Relaxed structures from a DFT study of atomic H adsorbed on fluorinated bixbyite In2O3(111), with 10.1 F per nm²

They can include metastable forms and reference structures, such as a clean host or a free molecule. Learned potentials proposed many of the starting structures, and made any amorphous part.

A slab (F18HIn48O63, net moment 1 μB), relaxed in r2SCAN+rVV10 with the first 40 atoms held:
130
Lattice="14.3236 0 0 -7.1618 12.4046 0 0 0 26" pbc="T T F"
O -0.072 6.263 5
O 1.769 9.211 5
O -1.705 9.331 5
O 3.417 6.011 5.369
O -3.668 6.436 5.37
O 0.243 12.359 5.369
O 10.505 0.03 5.508
O 8.788 2.981 5.468
O 1.933 3.287 5.507
O 5.347 3.3 5.468
O 7.343 6.12 5.468
O 9.039 9.083 5.508
In -0.003 8.268 5.784
In 6.966 1.944 5.857
In 9.152 5.06 5.857
In 5.36 5.396 5.857
In -1.804 5.543 5.966
In 3.259 8.071 5.965
In -1.462 11.191 5.966
In 10.611 2.016 6.104
In 3.6 2.203 6.105
In 1.517 5.307 6.093
In 7.268 8.181 6.105
In -3.327 8.433 6.094
In 1.802 11.065 6.093
In 0.326 2.225 6.333
In -5.4 11.005 6.333
In 5.066 11.575 6.333
O 1.904 0.682 6.372
O 12.775 1.308 6.37
O 6.798 10.41 6.373
O 5.116 0.781 6.595
O 11.085 4.04 6.595
O 5.277 7.579 6.595
O -0.346 4.232 6.854
O 3.665 9.989 6.854
O -3.326 10.585 6.854
O 1.596 7.308 7.069
O -1.633 7.364 7.07
O 0.03 10.133 7.069
O 7.256 2.198 7.933
O 5.429 5.047 7.942
O 8.801 5.14 7.938
O 10.545 1.825 8.231
O 3.448 2.37 8.231
O 7.458 8.17 8.247
O 1.904 4.917 8.371
O -3.929 8.274 8.39
O 1.983 11.611 8.357
O 0.314 1.998 8.52
O -5.598 11.145 8.505
O 5.31 11.675 8.48
In 5.357 1.284 8.735
In 12.585 1.346 8.785
In 10.519 4.027 8.758
In 5.585 7.096 8.777
In 6.871 10.201 8.829
In 2.059 0.844 8.869
In 7.152 4.072 8.935
In 0.011 4.184 8.988
In -3.574 10.29 8.975
In 3.563 10.316 8.972
In 8.737 1.144 9.102
In 3.768 4.297 9.13
In 8.914 6.935 9.142
In 1.756 6.995 9.111
In -2.065 7.388 9.116
In 0.263 10.482 9.131
O 5.199 9.048 9.547
O -3.22 12.322 9.522
O -1.944 3.399 9.568
O -0.293 6.322 9.598
O -1.578 9.479 9.567
O 6.846 0.109 9.678
O 3.794 6.483 9.75
O 1.824 9.055 9.737
O 10.757 5.909 9.825
O 5.493 3.093 9.925
O 8.92 3.277 10.008
O 7.062 5.888 9.968
O 12.781 0.931 10.911
O 1.838 0.864 11.012
O 7.201 10.448 10.979
O 3.732 10.78 11.048
O 9.084 0.796 11.172
O 0.161 4.057 11.153
O 3.272 4.168 11.208
O -3.812 10.138 11.156
F 1.674 6.507 11.314
O 8.771 7.459 11.254
O -2.011 7.48 11.501
O 0.188 10.574 11.537
In -1.583 2.953 11.689
F 5.771 7.373 11.654
In -1.658 9.489 11.732
In -3.609 12.238 11.705
In 0.13 0.027 11.841
In -0.366 6.175 11.795
In 5.339 9.499 11.765
In 7.122 0.205 11.861
In 3.727 6.388 11.926
In 10.555 6.497 11.935
In 2.011 9.579 11.926
In 4.919 3.081 11.97
In 7.298 5.955 12.028
In 10.941 0.167 12.087
O 5.221 1.055 12.076
In 9.111 2.809 12.064
F 7.09 3.655 12.085
In 8.784 9.378 12.156
F -2.199 4.971 12.34
O 3.602 8.406 12.468
O 11.034 2.208 12.634
In 1.683 3.74 12.57
F 0.258 8.193 12.56
O 9.355 4.904 12.667
F 5.303 5.125 12.691
F 0.1 2.046 12.943
F -2.165 11.028 13.013
F -5.42 11.423 13.018
F 5.584 11.609 12.98
F 6.971 9.098 13.183
F 2.422 11.303 13.238
F 7.876 1.558 13.33
F 3.168 2.48 13.283
F -4.086 8.198 13.281
F 0.24 5.094 13.491
F 2.784 5.348 13.498
H 9.002 5.141 13.558
F 7.645 6.187 13.971

A slab (F18HIn48O63, net moment 1 μB), relaxed in r2SCAN+rVV10 with the first 40 atoms held:
130
Lattice="14.3236 0 0 -7.1618 12.4046 0 0 0 26" pbc="T T F"
O -0.072 6.263 5
O 1.769 9.211 5
O -1.705 9.331 5
O 3.417 6.011 5.369
O -3.668 6.436 5.37
O 0.243 12.359 5.369
O 10.505 0.03 5.508
O 8.788 2.981 5.468
O 1.933 3.287 5.507
O 5.347 3.3 5.468
O 7.343 6.12 5.468
O 9.039 9.083 5.508
In -0.003 8.268 5.784
In 6.966 1.944 5.857
In 9.152 5.06 5.857
In 5.36 5.396 5.857
In -1.804 5.543 5.966
In 3.259 8.071 5.965
In -1.462 11.191 5.966
In 10.611 2.016 6.104
In 3.6 2.203 6.105
In 1.517 5.307 6.093
In 7.268 8.181 6.105
In -3.327 8.433 6.094
In 1.802 11.065 6.093
In 0.326 2.225 6.333
In -5.4 11.005 6.333
In 5.066 11.575 6.333
O 1.904 0.682 6.372
O 12.775 1.308 6.37
O 6.798 10.41 6.373
O 5.116 0.781 6.595
O 11.085 4.04 6.595
O 5.277 7.579 6.595
O -0.346 4.232 6.854
O 3.665 9.989 6.854
O -3.326 10.585 6.854
O 1.596 7.308 7.069
O -1.633 7.364 7.07
O 0.03 10.133 7.069
O 7.246 2.194 7.928
O 5.42 5.045 7.938
O 8.797 5.147 7.933
O 10.554 1.817 8.225
O 3.437 2.368 8.231
O 7.458 8.177 8.242
O 1.895 4.927 8.394
O -3.931 8.281 8.378
O 1.981 11.615 8.358
O 0.316 2.001 8.52
O -5.595 11.141 8.505
O 5.308 11.674 8.476
In 5.355 1.278 8.732
In 12.589 1.348 8.782
In 10.515 4.018 8.75
In 5.59 7.094 8.774
In 6.865 10.203 8.814
In 2.059 0.84 8.872
In 7.146 4.07 8.932
In 0.004 4.19 8.996
In -3.575 10.284 8.981
In 3.564 10.322 8.972
In 8.738 1.154 9.108
In 3.768 4.298 9.133
In 8.913 6.938 9.13
In 1.756 7.002 9.125
In -2.075 7.387 9.105
In 0.262 10.49 9.134
O -3.216 12.307 9.528
O -1.94 3.404 9.567
O -0.31 6.351 9.638
O 5.199 9.043 9.554
O -1.571 9.451 9.593
O 6.848 0.112 9.684
O 1.824 9.061 9.738
O 10.789 5.91 9.782
O 3.803 6.49 9.756
O 5.47 3.086 9.912
O 8.909 3.257 9.972
O 7.052 5.894 9.957
O 12.788 0.936 10.899
O 1.85 0.857 11.011
O 7.186 10.476 10.955
O 3.735 10.793 11.047
O 9.094 0.827 11.176
O 0.171 4.07 11.163
O 3.312 4.206 11.235
O 8.804 7.494 11.216
O -3.808 10.114 11.18
F 1.683 6.492 11.337
O 0.199 10.595 11.541
In -1.569 2.944 11.688
F 5.859 7.367 11.74
O -2.101 7.473 11.675
In -1.625 9.479 11.745
In -3.603 12.22 11.715
In 0.13 0.048 11.847
In -0.389 6.189 11.815
In 5.337 9.502 11.755
In 7.149 0.235 11.872
In 3.771 6.384 11.93
In 10.509 6.361 11.905
In 2.025 9.593 11.918
In 4.917 3.06 11.97
F 7.026 3.544 12.044
In 7.373 5.875 12.022
In 10.933 0.186 12.091
O 5.221 1.032 12.093
In 9.13 2.883 12.078
In 8.734 9.408 12.095
F -2.19 4.926 12.361
O 9.18 4.943 12.521
F 0.249 8.21 12.527
O 3.616 8.403 12.451
O 11.047 2.219 12.634
In 1.697 3.784 12.579
F 5.4 5.149 12.748
F 0.114 2.056 12.943
F -2.181 10.987 13.042
F -5.421 11.432 13.01
F 5.581 11.655 12.98
F 6.939 9.226 13.199
F 2.432 11.297 13.242
F 7.924 1.556 13.348
F 3.163 2.495 13.283
F 0.267 5.131 13.506
F 2.836 5.361 13.522
F 9.66 8.055 13.583
F 7.707 6.767 14.031
H 8.538 7.334 13.97
